Relaxed surfaces of Cs2WO4 (Pnma)

Miller indices refer to the conventional cell with roughly a = 8.6 Å, b = 6.6 Å, c = 11.7 Å. A slab's termination, or an adsorbate's site, needn't be the most stable one. Unless it was free, the lattice is the bulk crystal's, which may come from another functional.

A (001) slab (8 Cs, 16 O and 4 W atoms), relaxed in r2SCAN with the first 14 atoms held:
28
Lattice="6.5813 0 0 0 8.5533 0 0 0 27.0826" pbc="T T F"
O 1.645 2.529 11.374
W 4.936 6.648 11.541
O 4.936 8.425 11.533
Cs 4.936 2.823 11.59
O 3.477 6.048 12.371
O 6.395 6.048 12.371
Cs 1.645 8.49 13.052
Cs 1.645 4.213 14.031
O 3.477 1.771 14.712
O 6.395 1.771 14.712
W 4.936 2.371 15.541
O 4.936 4.149 15.55
Cs 4.936 7.1 15.492
O 1.645 6.806 15.709
Cs 4.936 0.193 8.35
O 0.181 2.405 8.907
O 3.109 2.405 8.907
W 1.645 1.824 9.725
O 1.645 0.036 9.769
Cs 1.645 5.535 9.802
O 4.936 6.077 9.856
O 4.936 1.8 17.227
Cs 1.645 1.259 17.28
O 1.645 4.313 17.314
W 1.645 6.101 17.358
O 0.181 6.681 18.176
O 3.109 6.681 18.176
Cs 4.936 4.469 18.733

A (001) slab (8 Cs, 16 O and 4 W atoms), relaxed in r2SCAN with the first 14 atoms held:
28
Lattice="6.5813 0 0 0 8.5533 0 0 0 29.567" pbc="T T F"
Cs 4.936 0.063 12.353
O 0.187 2.505 13.033
O 3.104 2.505 13.033
Cs 1.645 5.73 13.814
O 1.645 0.128 13.872
W 1.645 1.905 13.863
O 4.936 6.024 14.031
O 1.645 2.529 15.536
W 4.936 6.648 15.704
O 4.936 8.425 15.695
Cs 4.936 2.823 15.753
O 3.477 6.048 16.534
O 6.395 6.048 16.534
Cs 1.645 8.49 17.214
O 1.645 7.906 9.009
O 1.645 4.927 9.341
Cs 1.645 2.098 9.776
W 1.645 6.53 10.126
O 0.219 6.626 11.196
O 3.071 6.626 11.196
Cs 4.936 4.448 11.432
Cs 1.645 4.105 18.135
O 3.51 1.927 18.371
O 6.362 1.927 18.371
W 4.936 2.024 19.441
Cs 4.936 6.456 19.791
O 4.936 3.626 20.226
O 4.936 0.647 20.558

A (013) slab (32 Cs, 64 O and 16 W atoms), relaxed in r2SCAN with the first 48 atoms held:
112
Lattice="8.5533 0 0 0 22.9408 0 0 0 29.4049" pbc="T T F"
Cs 4.34 2.654 12.606
Cs 8.49 14.124 12.606
O 6.782 0.731 12.953
Cs 5.73 6.729 13.03
Cs 2.823 10.548 13.023
W 6.648 10.523 12.981
O 8.425 10.519 12.974
O 6.048 12.201 12.953
Cs 7.1 18.199 13.03
Cs 1.453 22.018 13.023
O 4.405 21.989 12.974
W 6.182 21.994 12.981
O 2.505 5.076 13.101
O 0.128 6.758 13.08
W 1.905 6.754 13.072
O 1.771 16.546 13.101
W 2.371 18.224 13.072
O 4.149 18.228 13.08
Cs 0.063 3.152 13.448
Cs 4.213 14.623 13.448
O 6.048 9.69 14.438
O 6.782 21.161 14.438
O 2.529 7.606 14.512
O 1.747 19.076 14.512
O 6.024 4.007 14.892
O 6.806 15.477 14.892
O 2.505 1.922 14.967
O 1.771 13.393 14.967
Cs 8.49 8.46 15.957
Cs 4.34 19.931 15.957
W 6.648 4.859 16.332
O 8.425 4.855 16.325
O 6.048 6.537 16.304
O 4.405 16.325 16.325
W 6.182 16.329 16.332
O 6.782 18.007 16.304
O 0.128 1.094 16.431
W 1.905 1.089 16.424
Cs 5.73 1.064 16.382
Cs 2.823 4.884 16.375
Cs 7.1 12.535 16.382
W 2.371 12.56 16.424
O 4.149 12.564 16.431
Cs 1.453 16.354 16.375
O 1.771 10.882 16.452
O 2.505 22.352 16.452
Cs 4.213 8.959 16.799
Cs 0.063 20.429 16.799
O 1.869 1.638 8.272
O 2.408 13.108 8.272
O 7.131 3.998 8.426
O 5.699 15.468 8.426
Cs 1.628 4.434 9.141
Cs 2.649 15.905 9.141
O 4.518 5.145 9.263
O 8.312 16.616 9.263
Cs 4.373 8.275 9.402
Cs 8.457 19.745 9.402
W 6.257 4.969 9.622
W 6.573 16.439 9.622
W 2.39 0.797 9.731
Cs 7.117 1.255 9.714
O 6.94 6.617 9.721
W 1.886 12.267 9.731
Cs 5.713 12.725 9.714
O 5.89 18.087 9.721
O 4.165 0.63 9.826
O 2.643 10.645 9.837
O 0.112 12.101 9.826
O 1.634 22.115 9.837
Cs 0.128 8.893 10.245
Cs 4.148 20.364 10.245
O 1.799 1.771 11.115
O 2.478 13.241 11.115
O 6.477 4.148 11.197
O 6.353 15.618 11.197
O 6.039 9.662 11.536
O 6.791 21.133 11.536
O 2.507 7.605 11.618
O 1.769 19.075 11.618
O 6.046 4.008 17.787
O 6.784 15.478 17.787
O 2.515 1.95 17.869
O 1.762 13.421 17.869
O 2.076 7.465 18.208
O 2.2 18.935 18.208
O 6.754 9.842 18.29
O 6.076 21.312 18.29
Cs 8.425 2.719 19.159
Cs 4.405 14.189 19.159
O 5.911 0.968 19.568
O 4.389 10.982 19.579
O 6.919 12.438 19.568
O 8.441 22.453 19.579
O 1.613 4.996 19.684
Cs 1.436 10.358 19.69
W 6.163 10.816 19.674
O 2.663 16.466 19.684
Cs 2.841 21.828 19.69
W 6.667 22.286 19.674
W 2.296 6.644 19.783
W 1.981 18.114 19.783
Cs 4.18 3.338 20.003
Cs 0.096 14.808 20.003
O 4.036 6.467 20.142
O 0.241 17.937 20.142
Cs 6.926 7.178 20.264
Cs 5.904 18.649 20.264
O 1.423 7.615 20.979
O 2.854 19.085 20.979
O 6.685 9.975 21.133
O 6.145 21.445 21.133

A (101) slab (16 Cs, 32 O and 8 W atoms), relaxed in r2SCAN with the first 24 atoms held:
56
Lattice="6.5813 0 0 0 14.4783 0 0 0 29.3919" pbc="T T F"
W 1.645 6.581 12.239
O 0.187 7.605 12.233
O 3.104 7.605 12.233
Cs 1.645 2.714 12.63
Cs 4.936 10.028 12.733
O 1.645 14.053 12.842
Cs 4.936 14.402 12.951
W 1.645 12.335 13.326
O 1.645 5.6 13.731
Cs 4.936 5.598 14.096
O 0.187 12.02 14.301
O 3.104 12.02 14.301
O 3.477 2.459 15.091
O 6.395 2.459 15.091
Cs 1.645 8.88 15.296
O 4.936 8.879 15.661
W 4.936 2.144 16.065
Cs 1.645 0.076 16.441
O 4.936 0.425 16.55
Cs 1.645 4.45 16.659
Cs 4.936 11.764 16.762
O 3.477 6.873 17.159
O 6.395 6.873 17.159
W 4.936 7.897 17.153
O 3.453 11.909 8.362
O 6.419 11.909 8.362
Cs 1.645 3.645 8.476
O 4.936 4.027 8.796
W 4.936 11.552 9.266
Cs 1.645 9.741 9.397
O 4.936 9.801 9.685
Cs 1.645 13.869 9.722
Cs 4.936 6.803 10.014
O 3.457 1.961 10.214
O 6.415 1.961 10.214
W 4.936 2.957 10.224
O 1.645 5.563 10.772
O 4.936 12.496 10.781
O 4.936 3.984 11.678
O 1.645 11.279 11.898
O 4.936 3.199 17.494
O 1.645 10.495 17.714
O 1.645 1.983 18.611
O 4.936 8.916 18.62
W 1.645 11.521 19.168
O 0.166 12.518 19.178
O 3.125 12.518 19.178
Cs 1.645 7.675 19.378
Cs 4.936 0.609 19.67
O 1.645 4.677 19.707
Cs 4.936 4.738 19.995
W 1.645 2.927 20.126
O 1.645 10.452 20.596
Cs 4.936 10.834 20.916
O 0.163 2.57 21.03
O 3.128 2.57 21.03
